Relaxed structures from a DFT study of an O vacancy near the interface of amorphous SiO2 on amorphous InGaZnO4

They can include metastable forms and reference structures, such as a clean host or a free molecule. Learned potentials proposed many of the starting structures, and made any amorphous part.

A periodic cell (Ga20In20O149Si35Zn20, charge +1, net moment 1 μB), relaxed in r2SCAN:
244
Lattice="11 0 0 0 11 0 0 0 26.3236" pbc="T T T"
Si 9.333 10.137 0.064
O 7.643 9.992 0.194
O 4.676 10.263 0.156
O 9.775 0.601 0.433
O 6.684 1.901 0.371
Zn 0.518 5.76 0.438
O 4.625 3.794 0.533
O 1.586 7.463 0.518
Zn 8.79 2.166 0.591
O 2.116 2.497 0.646
Ga 6.254 0.165 0.673
O 2.006 10.403 0.769
In 5.457 5.797 0.934
O 9.625 5.998 0.912
O 10.084 9.085 1.079
O 6.727 7.447 1.176
In 8.789 7.591 1.784
Ga 0.93 8.818 1.802
Zn 2.983 3.888 1.868
In 1.787 1.054 2.132
O 8.971 3.295 2.127
O 1.043 4.751 2.116
O 5.999 10.844 2.439
Zn 4.495 9.48 2.522
O 4.278 5.46 2.649
Ga 10.601 3.705 2.8
O 2.646 8.526 2.8
O 5.95 2.92 3.135
O 10.906 7.561 3.058
O 0.654 10.322 3.093
O 3.434 10.986 3.25
O 0.396 2.129 3.302
O 3.096 2.572 3.325
Zn 7.817 2.651 3.498
O 8.225 8.703 3.455
Zn 3.595 7.039 3.635
Zn 0.758 5.946 3.72
Zn 7.407 10.419 3.732
Ga 5.475 4.552 3.793
O 6.992 5.636 3.82
In 4.973 1.257 3.905
O 5.048 8.32 4.147
Ga 2.174 9.935 4.114
O 8.516 0.943 4.181
Zn 6.776 7.524 4.213
O 10.22 4.704 4.401
In 10.584 0.695 4.611
O 2.351 6.151 4.845
In 9.938 8.319 4.75
Ga 2.469 2.291 5.049
O 6.158 10.967 5.181
O 1.698 0.617 5.284
In 8.271 5.158 5.446
O 7.265 3.272 5.542
O 4.74 4.724 5.477
O 8.225 7.345 5.705
O 2.297 9.026 5.671
O 4.202 2.025 5.772
O 10.445 9.962 5.815
Zn 5.142 9.353 5.877
O 1.755 3.658 6.069
Zn 10.789 3.766 6.147
O 10.061 1.972 6.237
O 0.043 7.117 6.171
Ga 1.848 7.378 6.213
In 7.861 1.26 6.295
Ga 3.103 4.942 6.347
Ga 5.627 3.577 6.686
O 9.434 4.925 7.207
O 5.963 8.075 7.232
Ga 7.694 8.517 7.153
O 4.077 10.246 7.206
In 1.747 10.525 7.153
O 7.97 10.36 7.302
Ga 4.392 1.034 7.436
O 2.812 6.421 7.42
O 6.046 1.876 7.509
O 6.598 4.941 7.67
Ga 10.139 6.614 7.712
Zn 9.828 9.951 7.749
O 3.891 3.922 7.887
O 2.643 1.289 8.006
O 9.144 8.071 8.245
Zn 10.334 1.768 8.252
O 8.418 2.207 8.329
O 0.17 0.058 8.419
Zn 5.778 6.639 8.532
Ga 2.384 2.96 8.605
Ga 7.904 3.978 8.619
O 2.001 8.953 8.608
O 0.563 3.276 8.777
O 0.391 6.17 8.967
Ga 6.667 1.406 9.297
In 4.088 9.62 9.276
O 4.938 0.572 9.463
In 2.328 6.96 9.466
O 4.415 7.643 9.602
Zn 4.815 4.112 9.839
Ga 10.804 4.62 9.79
O 6.557 3.236 9.894
O 8.956 4.819 9.898
Zn 1.04 9.695 10.199
O 3.207 2.946 10.305
O 6.356 6.146 10.47
O 7.65 0.632 10.624
O 3.537 5.514 10.616
In 8.47 9.66 10.77
O 10.448 10.391 10.945
O 2.902 10.202 10.978
O 1.485 7.947 11.207
In 3.501 1.139 11.273
Ga 7.982 5.739 11.252
O 0.581 4.879 11.426
Ga 4.823 6.715 11.403
O 9.756 2.45 11.472
Zn 2.409 4.18 11.604
O 9.094 7.102 11.705
In 7.67 2.454 11.792
Ga 10.727 0.925 11.94
O 1.421 1.662 12.073
O 5.576 2.001 12.149
O 4.788 8.377 12.227
O 7.558 4.451 12.518
In 0.234 6.831 12.457
Zn 10.498 3.792 12.68
O 7.617 9.46 12.689
In 2.781 8.882 12.869
O 4.653 5.64 13.124
O 3.646 0.948 13.41
Zn 8.574 7.912 13.441
O 10.007 0.022 13.483
O 2.554 4.099 13.528
O 2.251 6.782 13.478
Si 5.204 1.385 13.634
Ga 5.824 9.126 13.603
O 10.192 5.45 13.699
O 10.441 8.344 13.733
Zn 8.02 0.082 13.773
O 6.053 0.012 13.881
O 1.421 10.09 13.862
O 8.239 2.02 13.984
In 6.115 4.301 14.029
Si 3.202 5.555 13.961
In 1.928 2.028 14.114
O 10.864 2.641 14.192
Si 10.884 9.827 14.217
O 6.876 7.796 14.471
O 4.148 9.131 14.638
O 5.394 2.548 14.706
Si 9.454 2.482 14.993
Si 9.799 5.382 15.271
O 9.057 3.964 15.546
O 3.529 5.598 15.539
O 6.431 5.399 15.646
O 8.789 6.604 15.644
Si 7.158 6.796 15.748
O 10.379 9.953 15.768
O 2.179 2.044 16.08
O 0.163 5.512 16.111
O 9.707 1.482 16.232
Si 4.071 9.649 16.187
O 5.377 10.567 16.409
O 7.914 10.685 16.541
O 2.761 10.502 16.579
Si 9.517 10.945 16.704
O 4.488 3.677 17.058
Si 3.696 5.068 17.063
O 6.705 7.51 17.118
Si 2.513 0.989 17.222
O 4.214 8.421 17.219
Si 6.549 0.131 17.331
O 6.371 1.737 17.468
Si 0.672 5.453 17.632
O 2.199 4.923 17.687
Si 5.307 7.481 17.947
Si 5.021 2.488 17.992
O 4.582 6.046 18.011
O 3.833 1.394 18.095
O 0.611 6.965 18.23
O 9.959 10.735 18.232
O 1.295 0.933 18.28
O 10.66 4.516 18.486
O 6.515 10.494 18.819
Si 10.934 0.712 19.084
O 10.072 2.065 19.299
O 5.391 3.103 19.449
O 5.758 8.027 19.416
O 2.615 8.054 19.614
Si 1.144 7.376 19.687
Si 10.368 3.571 19.76
Si 5.874 9.563 19.962
O 3.137 4.097 20.405
O 0.161 8.431 20.423
O 4.339 9.929 20.351
O 0.286 0.067 20.512
O 1.261 6.034 20.575
O 0.677 3.499 20.7
Si 4.705 3.87 20.673
O 9.126 4.142 20.662
O 5.325 5.353 20.911
Si 3.327 8.788 20.875
Si 1.771 4.598 21.08
Si 0.612 9.719 21.313
O 6.7 9.72 21.332
O 2.173 9.545 21.713
O 4.032 7.628 21.784
O 4.888 3.001 22.027
Si 5.025 6.397 22.104
Si 8.798 3.966 22.232
O 7.484 3.069 22.47
O 6.464 6.992 22.494
O 1.938 4.741 22.677
O 10.832 9.789 22.706
O 8.892 8.049 22.836
Si 6.743 10.382 22.817
O 6.059 0.845 22.863
Si 6.072 2.444 22.964
O 10.112 3.368 22.955
O 8.542 5.404 23.015
O 8.332 10.633 23.087
Si 7.869 6.882 23.229
O 4.399 5.539 23.363
Si 9.427 9.492 23.38
Si 2.947 5.01 23.887
O 6.086 9.441 23.94
O 5.76 2.906 24.49
Si 10.554 3.368 24.513
O 0.723 2.274 24.73
O 2.977 3.612 24.722
O 2.401 6.254 24.797
O 7.633 6.92 24.849
O 9.682 9.463 24.965
O 2.975 0.859 25.101
O 10.92 4.857 25.095
O 2.841 9.032 25.064
O 9.127 3.123 25.289
Si 2.222 2.31 25.356
In 8.726 5.214 25.585
Si 2.793 7.531 25.718
In 6.248 8.416 25.659
Si 3.108 10.426 25.885
Si 5.926 3.227 26.057
O 4.353 7.283 26.212
O 6.889 4.54 26.296

A periodic cell (Ga20In20O149Si35Zn20), relaxed in r2SCAN:
244
Lattice="11 0 0 0 11 0 0 0 26.3236" pbc="T T T"
Si 9.33 10.119 0.06
O 4.682 10.265 0.133
O 7.639 9.988 0.181
O 9.777 0.59 0.395
O 6.686 1.893 0.358
O 4.623 3.786 0.527
Zn 0.519 5.753 0.456
O 1.582 7.458 0.515
Zn 8.793 2.151 0.594
O 2.118 2.493 0.646
Ga 6.253 0.16 0.674
O 2.009 10.404 0.763
O 9.629 5.994 0.922
In 5.459 5.791 0.952
O 10.078 9.077 1.082
O 6.74 7.434 1.167
In 8.796 7.579 1.819
Ga 0.925 8.804 1.818
Zn 2.973 3.887 1.882
In 1.789 1.046 2.138
O 8.961 3.289 2.118
O 1.037 4.742 2.121
O 6.002 10.833 2.434
Zn 4.505 9.466 2.542
O 4.263 5.444 2.645
Ga 10.593 3.691 2.801
O 2.641 8.517 2.798
O 5.943 2.911 3.116
O 10.896 7.552 3.063
O 0.655 10.31 3.092
O 3.435 10.978 3.237
O 0.374 2.105 3.283
O 3.084 2.563 3.328
Zn 7.811 2.637 3.499
O 8.223 8.701 3.471
Zn 3.594 7.03 3.635
Zn 0.74 5.934 3.745
Ga 5.473 4.54 3.79
O 6.985 5.627 3.802
Zn 7.395 10.408 3.752
In 4.968 1.254 3.903
O 5.046 8.305 4.14
Ga 2.177 9.932 4.117
O 8.517 0.929 4.177
Zn 6.775 7.513 4.246
O 10.214 4.684 4.397
In 10.582 0.678 4.62
O 2.355 6.141 4.839
In 9.935 8.316 4.773
Ga 2.473 2.287 5.062
O 6.133 10.963 5.176
O 1.707 0.611 5.274
In 8.258 5.142 5.449
O 7.255 3.253 5.525
O 4.736 4.716 5.47
O 8.231 7.316 5.698
O 2.345 9.02 5.669
O 4.207 2.026 5.773
O 10.519 9.941 5.835
Zn 5.132 9.347 5.886
O 1.752 3.658 6.067
O 0.061 7.081 6.148
O 10.06 1.958 6.236
Zn 10.786 3.749 6.151
Ga 1.861 7.379 6.204
In 7.858 1.254 6.301
Ga 3.102 4.941 6.348
Ga 5.621 3.57 6.684
O 9.439 4.897 7.202
O 5.962 8.042 7.188
Ga 7.695 8.492 7.159
O 4.085 10.245 7.231
O 7.993 10.334 7.232
In 1.738 10.514 7.151
Ga 4.384 1.034 7.444
O 2.821 6.425 7.416
O 6.04 1.872 7.516
O 6.61 4.942 7.637
Ga 10.158 6.582 7.697
Zn 9.829 9.928 7.773
O 3.886 3.922 7.884
O 2.63 1.297 7.982
O 9.164 8.035 8.216
Zn 10.322 1.757 8.259
O 8.41 2.206 8.327
O 0.171 0.058 8.421
Zn 5.785 6.65 8.53
Ga 2.372 2.96 8.602
Ga 7.91 3.984 8.601
O 1.996 8.958 8.619
O 0.553 3.265 8.781
O 0.404 6.144 8.961
Ga 6.64 1.439 9.319
In 4.087 9.631 9.303
O 4.912 0.602 9.485
In 2.324 6.964 9.464
O 4.41 7.647 9.599
Zn 4.798 4.128 9.835
Ga 10.8 4.606 9.803
O 6.543 3.274 9.882
O 8.952 4.813 9.895
Zn 1.013 9.699 10.203
O 3.192 2.954 10.3
O 6.354 6.154 10.466
O 3.533 5.522 10.623
In 8.386 9.677 10.603
O 7.625 0.705 10.662
O 10.418 10.403 10.933
O 2.89 10.213 10.994
Ga 7.982 5.747 11.239
O 1.483 7.951 11.211
In 3.494 1.154 11.286
O 0.584 4.884 11.433
Ga 4.821 6.728 11.393
O 9.77 2.478 11.475
Zn 2.407 4.185 11.607
O 9.126 7.064 11.705
In 7.673 2.507 11.787
Ga 10.723 0.928 11.91
O 1.418 1.673 12.083
O 5.556 2.066 12.168
O 4.778 8.383 12.226
O 7.55 4.481 12.527
In 0.223 6.834 12.456
O 7.585 9.48 12.61
Zn 10.515 3.796 12.698
In 2.774 8.888 12.863
O 4.641 5.656 13.128
O 3.647 0.965 13.428
Zn 8.57 7.971 13.355
O 10.023 0.045 13.484
O 2.55 4.108 13.535
O 2.239 6.793 13.493
Zn 8.03 0.101 13.636
Si 5.205 1.413 13.642
Ga 5.84 9.152 13.574
O 10.203 5.447 13.718
O 10.433 8.36 13.725
O 6.063 0.041 13.866
O 1.427 10.091 13.881
O 8.241 2.027 13.975
In 6.098 4.315 14.023
Si 3.192 5.567 13.963
In 1.92 2.03 14.119
O 10.867 2.652 14.222
Si 10.883 9.839 14.212
O 6.917 7.84 14.462
O 4.164 9.148 14.631
O 5.398 2.562 14.731
Si 9.445 2.481 14.996
Si 9.794 5.379 15.281
O 3.518 5.608 15.544
O 9.046 3.962 15.557
O 6.42 5.443 15.621
O 8.799 6.601 15.682
Si 7.175 6.825 15.732
O 10.379 9.958 15.766
O 2.184 2.063 16.088
O 0.165 5.495 16.122
O 9.688 1.482 16.241
Si 4.082 9.667 16.174
O 5.383 10.587 16.41
O 2.771 10.52 16.574
O 7.92 10.665 16.595
Si 9.517 10.941 16.706
O 4.502 3.696 17.066
Si 3.701 5.082 17.063
O 6.707 7.535 17.105
Si 2.527 1.004 17.22
O 4.215 8.443 17.216
Si 6.552 0.142 17.339
O 6.387 1.751 17.468
Si 0.677 5.444 17.637
O 2.209 4.931 17.703
Si 5.312 7.5 17.932
Si 5.036 2.499 17.986
O 4.585 6.066 18.007
O 3.849 1.407 18.091
O 0.604 6.956 18.237
O 9.992 10.726 18.228
O 1.32 0.946 18.293
O 10.672 4.503 18.497
O 6.485 10.525 18.838
Si 10.956 0.704 19.083
O 10.085 2.049 19.31
O 5.758 8.041 19.407
O 5.404 3.104 19.45
O 2.609 8.054 19.617
Si 1.141 7.368 19.69
Si 10.378 3.557 19.767
Si 5.864 9.57 19.968
O 3.143 4.086 20.409
O 0.156 8.417 20.433
O 4.329 9.924 20.373
O 0.309 0.053 20.51
O 1.269 6.026 20.577
O 0.684 3.489 20.711
Si 4.712 3.861 20.674
O 9.13 4.124 20.661
O 5.33 5.343 20.915
Si 3.323 8.775 20.885
Si 1.778 4.591 21.084
Si 0.611 9.706 21.32
O 6.698 9.719 21.334
O 2.167 9.52 21.732
O 4.029 7.61 21.783
O 4.894 2.986 22.024
Si 5.029 6.386 22.108
Si 8.799 3.954 22.232
O 7.489 3.049 22.467
O 6.466 6.987 22.49
O 1.945 4.74 22.679
O 10.823 9.789 22.706
O 8.892 8.038 22.823
Si 6.74 10.368 22.825
O 6.057 0.833 22.878
Si 6.075 2.433 22.969
O 10.114 3.363 22.959
O 8.538 5.395 22.996
O 8.327 10.62 23.097
Si 7.871 6.87 23.225
O 4.406 5.527 23.365
Si 9.422 9.476 23.382
Si 2.952 5.006 23.893
O 6.084 9.416 23.934
O 5.763 2.91 24.487
Si 10.554 3.37 24.519
O 0.723 2.276 24.731
O 2.978 3.606 24.72
O 2.407 6.254 24.793
O 7.639 6.908 24.842
O 9.679 9.429 24.965
O 2.972 0.856 25.092
O 10.92 4.86 25.096
O 2.841 9.027 25.062
O 9.127 3.123 25.293
Si 2.222 2.306 25.359
In 8.725 5.211 25.608
Si 2.794 7.528 25.723
In 6.25 8.409 25.668
Si 3.109 10.424 25.883
Si 5.924 3.223 26.058
O 4.353 7.277 26.217
O 6.885 4.537 26.295

A periodic cell (Ga20In20O149Si35Zn20, charge +1, net moment 1 μB), relaxed in r2SCAN:
244
Lattice="11 0 0 0 11 0 0 0 26.3236" pbc="T T T"
O 6.894 4.567 0.008
Si 9.349 10.144 0.086
O 4.769 10.312 0.067
O 7.661 10.005 0.214
O 9.802 0.608 0.442
O 6.725 1.921 0.445
Zn 0.498 5.809 0.495
O 1.578 7.511 0.527
Zn 8.851 2.188 0.586
O 4.652 3.797 0.591
Ga 6.29 0.177 0.739
O 2.147 2.539 0.694
O 2.127 10.447 0.823
O 9.601 6.07 0.918
In 5.433 5.827 0.964
O 10.074 9.095 1.125
O 6.655 7.51 1.163
In 8.694 7.631 1.772
Zn 2.99 3.917 1.934
Ga 0.925 8.785 1.866
O 9.046 3.359 2.101
In 1.889 1.059 2.172
O 1.075 4.802 2.158
O 6.03 10.791 2.505
O 4.26 5.467 2.696
Zn 4.582 9.412 2.696
Ga 10.679 3.705 2.814
O 2.736 8.498 2.841
O 10.964 7.569 3.111
O 0.715 10.313 3.109
O 5.945 2.864 3.168
O 0.426 2.101 3.271
O 3.111 2.574 3.397
Zn 7.826 2.67 3.373
O 3.502 10.964 3.37
O 8.173 8.638 3.497
O 6.998 5.583 3.736
Ga 5.487 4.524 3.785
Zn 0.819 5.98 3.821
Zn 3.611 7.023 3.794
Zn 7.514 10.401 3.769
In 5.054 1.204 4.016
O 8.524 1.015 4.115
Ga 2.209 9.884 4.132
O 5.11 8.263 4.346
Zn 6.837 7.425 4.428
O 10.341 4.638 4.455
In 10.59 0.69 4.562
In 9.868 8.21 4.789
O 2.349 6.187 4.996
Ga 2.509 2.235 5.114
In 8.375 5.064 5.349
O 6.327 10.936 5.298
O 1.644 0.611 5.36
O 4.757 4.66 5.478
O 7.285 3.288 5.561
O 8.326 7.091 5.718
O 2.272 9.037 5.699
O 9.977 10.028 5.685
O 4.205 1.885 5.847
Zn 5.324 9.341 6.006
O 10.076 1.941 6.242
O 1.833 3.577 6.237
Zn 10.84 3.741 6.241
O 0.059 7.147 6.213
In 7.926 1.315 6.267
Ga 3.122 4.982 6.313
Ga 1.821 7.515 6.575
Ga 5.675 3.61 6.746
In 1.942 10.541 7.209
O 9.438 4.878 7.262
O 4.144 10.199 7.306
O 6.15 1.918 7.51
O 2.924 6.366 7.499
O 6.12 8.236 7.53
Ga 4.535 1.01 7.563
Zn 9.921 9.976 7.596
Ga 10.031 6.639 7.659
O 6.59 4.963 7.751
O 3.991 3.897 7.9
O 7.949 10.751 7.897
O 2.781 1.25 8.201
Zn 10.406 1.738 8.261
O 9.251 8.214 8.287
O 1.715 8.662 8.302
Ga 7.57 8.973 8.255
O 0.27 0.028 8.385
O 8.546 2.276 8.399
Ga 2.42 3.008 8.477
Ga 7.949 4.023 8.65
Zn 5.76 6.575 8.555
O 0.598 3.269 8.765
O 0.355 6.18 8.901
Ga 7.017 1.249 9.21
O 5.2 0.505 9.449
In 4.436 9.583 9.376
In 2.321 6.896 9.488
O 4.375 7.6 9.604
Ga 10.804 4.64 9.73
O 6.652 3.173 9.892
Zn 4.878 3.962 9.861
O 8.968 4.904 9.938
Zn 0.952 9.581 9.978
O 3.174 2.96 10.272
O 6.384 6.228 10.522
O 3.583 5.476 10.609
O 2.834 10.125 10.684
O 7.726 0.577 10.795
O 10.415 10.304 10.871
In 8.473 9.557 10.984
In 3.127 1.086 11.056
O 1.456 7.957 11.164
Ga 7.994 5.798 11.301
O 9.753 2.472 11.414
O 0.59 4.911 11.375
Ga 4.818 6.68 11.437
Zn 2.426 4.212 11.577
O 9.039 7.256 11.716
Ga 10.603 0.877 11.844
In 7.695 2.532 11.756
O 1.284 1.618 12.003
O 4.741 8.418 12.157
O 5.683 2.395 12.328
In 0.206 6.853 12.42
Zn 10.542 3.785 12.625
O 7.624 4.526 12.57
In 2.731 8.865 12.82
O 7.614 9.419 12.868
O 3.6 1.023 13.115
O 4.617 5.633 13.131
O 9.934 0.008 13.405
O 2.229 6.786 13.443
O 2.5 4.101 13.504
Si 5.118 1.455 13.556
Zn 8.557 7.857 13.622
Ga 5.764 9.135 13.581
O 5.948 0.058 13.684
O 10.224 5.454 13.653
O 10.455 8.354 13.735
Zn 7.922 0.145 13.815
O 1.393 10.149 13.764
In 6.031 4.133 13.944
In 1.903 1.999 14.043
O 8.21 2.054 14.015
Si 3.163 5.55 13.953
O 10.851 2.643 14.153
Si 10.86 9.864 14.161
O 6.67 7.706 14.44
O 4.084 9.166 14.582
O 5.143 2.465 14.792
Si 9.454 2.513 14.982
Si 9.774 5.409 15.211
O 8.682 6.615 15.442
O 9.078 3.993 15.539
O 3.461 5.6 15.536
O 6.397 5.244 15.567
Si 7.025 6.682 15.665
O 10.386 10.017 15.719
O 2.139 1.993 16.01
O 0.075 5.628 16.124
Si 4.062 9.659 16.143
O 9.723 1.528 16.229
O 5.381 10.58 16.303
O 7.903 10.743 16.447
O 2.744 10.482 16.56
Si 9.51 10.988 16.667
O 4.418 3.694 17.098
Si 3.617 5.073 17.066
O 6.674 7.355 17.085
Si 2.481 0.975 17.184
O 4.253 8.434 17.162
Si 6.528 0.155 17.259
O 6.332 1.752 17.437
Si 0.599 5.489 17.638
O 2.11 4.917 17.664
Si 5.288 7.458 17.926
Si 4.979 2.487 17.986
O 4.479 6.07 18.015
O 3.801 1.379 18.055
O 1.26 0.927 18.239
O 9.915 10.754 18.2
O 0.581 6.989 18.257
O 10.589 4.545 18.487
O 6.51 10.478 18.727
Si 10.906 0.715 19.064
O 10.06 2.076 19.292
O 5.771 8.034 19.371
O 5.364 3.061 19.459
O 2.61 8.092 19.59
Si 1.155 7.385 19.702
Si 10.336 3.586 19.764
Si 5.888 9.576 19.909
O 4.356 9.948 20.302
O 3.126 4.028 20.434
O 0.258 0.052 20.483
O 0.171 8.416 20.465
O 1.324 6.036 20.566
O 0.655 3.522 20.687
Si 4.702 3.846 20.689
O 9.106 4.14 20.689
Si 3.338 8.821 20.847
O 5.284 5.351 20.884
Si 1.774 4.587 21.09
Si 0.617 9.73 21.318
O 6.727 9.771 21.267
O 4.052 7.66 21.745
O 2.191 9.59 21.686
O 4.929 3.018 22.061
Si 5.024 6.411 22.076
Si 8.812 3.982 22.271
O 6.483 6.975 22.438
O 7.517 3.066 22.533
O 1.929 4.737 22.689
O 10.851 9.8 22.719
Si 6.767 10.385 22.78
O 6.079 0.846 22.879
O 8.901 8.055 22.855
Si 6.097 2.444 23.01
O 10.151 3.417 22.977
O 8.546 5.42 23.047
O 8.352 10.635 23.068
Si 7.857 6.9 23.237
O 4.384 5.581 23.345
Si 9.443 9.498 23.393
Si 2.934 5.067 23.893
O 6.119 9.393 23.86
O 5.782 2.889 24.544
Si 10.579 3.422 24.541
O 0.75 2.334 24.776
O 2.987 3.696 24.774
O 2.374 6.339 24.754
O 7.588 6.942 24.85
O 9.696 9.477 24.981
O 3.006 0.927 25.127
O 10.927 4.908 25.137
O 2.856 9.093 25.079
O 9.14 3.162 25.293
Si 2.251 2.373 25.401
In 8.718 5.253 25.598
In 6.192 8.469 25.643
Si 2.779 7.584 25.715
Si 3.17 10.484 25.895
Si 5.952 3.237 26.11
O 4.329 7.294 26.201

A periodic cell (Ga20In20O149Si35Zn20, charge +1, net moment 1 μB), relaxed in r2SCAN:
244
Lattice="11 0 0 0 11 0 0 0 26.3236" pbc="T T T"
Si 9.346 10.153 0.085
O 4.717 10.277 0.144
O 7.655 9.997 0.213
O 6.708 1.908 0.404
O 9.782 0.613 0.479
Zn 0.501 5.77 0.52
O 1.586 7.47 0.521
Zn 8.811 2.19 0.634
O 4.646 3.784 0.577
Ga 6.278 0.173 0.72
O 2.135 2.528 0.709
O 2.043 10.428 0.807
In 5.439 5.809 0.929
O 9.598 6.007 0.937
O 10.095 9.087 1.089
O 6.702 7.467 1.18
In 8.762 7.616 1.778
Ga 0.944 8.802 1.834
Zn 2.979 3.913 1.942
In 1.812 1.059 2.179
O 8.999 3.275 2.202
O 1.041 4.768 2.198
O 6.012 10.823 2.483
Zn 4.516 9.46 2.585
O 4.284 5.468 2.671
O 2.673 8.518 2.811
Ga 10.625 3.698 2.88
O 10.929 7.544 3.067
O 0.681 10.312 3.131
O 5.974 2.879 3.174
O 3.445 10.992 3.286
O 0.427 2.118 3.377
O 3.117 2.596 3.41
O 8.23 8.68 3.487
Zn 7.841 2.611 3.559
Zn 3.581 7.036 3.723
Ga 5.49 4.53 3.78
Zn 7.39 10.379 3.811
O 7.009 5.61 3.855
Zn 0.766 5.961 3.853
In 4.992 1.234 3.967
Ga 2.198 9.909 4.144
O 8.527 0.891 4.25
O 5.064 8.295 4.2
Zn 6.784 7.498 4.253
O 10.239 4.667 4.492
In 10.608 0.66 4.66
In 9.949 8.271 4.761
O 2.35 6.192 4.946
Ga 2.497 2.275 5.123
O 6.129 10.908 5.256
O 1.724 0.606 5.363
O 4.749 4.67 5.458
In 8.252 5.131 5.501
O 7.281 3.22 5.589
O 8.233 7.33 5.745
O 2.529 9.022 5.68
O 10.55 9.893 5.814
O 4.224 1.966 5.853
Zn 5.054 9.304 5.962
O 0.075 7.049 6.148
O 1.812 3.614 6.242
Zn 10.799 3.726 6.225
O 10.084 1.92 6.302
Ga 3.121 5.017 6.292
In 7.885 1.232 6.356
Ga 1.83 7.54 6.509
Ga 5.616 3.55 6.712
Ga 7.738 8.517 7.192
In 1.878 10.506 7.212
O 9.426 4.9 7.254
O 6.001 8.114 7.315
O 8.089 10.344 7.33
Ga 4.437 1.011 7.535
O 2.935 6.407 7.461
O 4.122 10.197 7.451
O 6.085 1.845 7.577
O 6.631 4.956 7.626
Ga 10.182 6.596 7.715
Zn 9.965 9.859 7.726
O 3.979 3.921 7.882
O 2.698 1.287 8.126
O 1.549 8.618 8.215
Zn 10.345 1.696 8.311
O 9.191 8.045 8.274
O 8.447 2.217 8.402
Ga 2.366 3.038 8.443
O 0.262 0.015 8.472
Zn 5.759 6.606 8.513
Ga 7.948 4.026 8.607
O 0.537 3.234 8.763
O 0.438 6.07 8.929
Ga 6.751 1.488 9.376
In 2.326 6.957 9.451
In 4.534 9.639 9.522
O 5.013 0.654 9.626
O 4.378 7.649 9.575
Zn 4.798 4.075 9.83
Ga 10.797 4.57 9.794
O 6.588 3.321 9.896
O 8.963 4.867 9.922
Zn 0.924 9.631 10.024
O 3.117 3.013 10.233
O 6.371 6.241 10.469
O 3.565 5.536 10.597
O 2.801 10.141 10.696
O 7.654 0.688 10.753
In 8.367 9.635 10.815
O 10.349 10.336 10.893
In 3.153 1.124 11.026
O 1.433 7.978 11.135
Ga 7.985 5.813 11.258
O 9.786 2.507 11.425
O 0.587 4.914 11.409
Ga 4.824 6.726 11.407
Zn 2.427 4.25 11.572
O 9.067 7.211 11.705
In 7.746 2.597 11.82
Ga 10.615 0.891 11.861
O 1.3 1.626 12.005
O 4.751 8.481 12.105
O 5.716 2.429 12.316
In 0.184 6.874 12.408
O 7.607 4.581 12.569
Zn 10.582 3.802 12.682
In 2.724 8.9 12.794
O 7.602 9.471 12.772
O 3.63 1.053 13.087
O 4.613 5.695 13.109
O 9.952 0.049 13.438
O 2.222 6.826 13.425
Si 5.141 1.494 13.543
O 2.518 4.133 13.493
Zn 8.551 7.913 13.526
Ga 5.783 9.183 13.546
O 5.973 0.1 13.701
O 10.242 5.469 13.678
O 10.445 8.382 13.725
Zn 7.95 0.158 13.765
O 1.397 10.166 13.77
In 6.008 4.193 13.935
Si 3.159 5.593 13.938
In 1.929 2.007 14.031
O 8.232 2.076 14.012
O 10.873 2.648 14.187
Si 10.864 9.88 14.171
O 6.715 7.763 14.401
O 4.103 9.191 14.553
O 5.143 2.511 14.773
Si 9.467 2.526 15.002
Si 9.774 5.432 15.226
O 9.083 4.007 15.55
O 6.386 5.313 15.545
O 3.461 5.63 15.52
O 8.694 6.64 15.461
Si 7.044 6.74 15.641
O 10.398 10.024 15.732
O 2.166 2.03 15.996
O 0.077 5.639 16.14
Si 4.067 9.675 16.118
O 9.711 1.533 16.246
O 5.393 10.576 16.31
O 2.755 10.513 16.526
O 7.912 10.732 16.483
Si 9.516 10.988 16.681
Si 3.627 5.094 17.047
O 6.663 7.425 17.049
O 4.431 3.715 17.075
O 4.218 8.443 17.14
Si 2.496 1.001 17.164
Si 6.532 0.162 17.268
O 6.34 1.763 17.416
Si 0.609 5.494 17.646
O 2.126 4.936 17.66
Si 5.279 7.487 17.897
O 3.812 1.4 18.042
Si 4.991 2.507 17.962
O 4.498 6.085 17.994
O 1.269 0.954 18.213
O 9.939 10.751 18.211
O 0.58 6.989 18.277
O 10.613 4.537 18.499
O 6.49 10.515 18.753
Si 10.933 0.72 19.059
O 10.073 2.07 19.305
O 5.757 8.055 19.348
O 5.377 3.086 19.434
O 2.611 8.075 19.617
Si 1.149 7.382 19.723
Si 10.355 3.578 19.773
Si 5.872 9.585 19.913
O 4.341 9.946 20.321
O 3.139 4.067 20.407
O 0.32 0.059 20.47
O 0.168 8.424 20.477
O 1.299 6.036 20.597
O 0.674 3.508 20.697
Si 4.712 3.863 20.665
O 9.126 4.134 20.701
O 5.313 5.357 20.887
Si 3.34 8.807 20.87
Si 1.783 4.587 21.089
Si 0.629 9.736 21.323
O 6.705 9.747 21.281
O 2.193 9.563 21.721
O 4.066 7.649 21.765
O 4.923 3.015 22.029
Si 5.041 6.402 22.088
Si 8.818 3.972 22.278
O 7.509 3.073 22.531
O 6.495 6.975 22.463
O 1.954 4.71 22.687
O 10.841 9.838 22.708
Si 6.749 10.382 22.784
O 6.063 0.845 22.857
O 8.914 8.063 22.855
Si 6.084 2.443 22.986
O 10.14 3.389 23
O 8.565 5.417 23.055
O 8.335 10.64 23.058
Si 7.88 6.9 23.24
O 4.407 5.554 23.35
Si 9.438 9.518 23.383
Si 2.954 5.039 23.893
O 6.108 9.417 23.895
O 5.752 2.884 24.517
Si 10.579 3.395 24.562
O 2.398 6.314 24.747
O 0.75 2.304 24.787
O 2.986 3.67 24.78
O 7.621 6.946 24.856
O 9.693 9.513 24.969
O 10.94 4.884 25.144
O 2.844 9.072 25.086
O 3.005 0.906 25.153
O 9.149 3.143 25.332
Si 2.248 2.354 25.414
In 8.726 5.238 25.589
Si 2.785 7.557 25.711
In 6.227 8.449 25.657
Si 3.134 10.458 25.915
Si 5.938 3.225 26.081
O 4.345 7.292 26.199
O 6.888 4.553 26.292
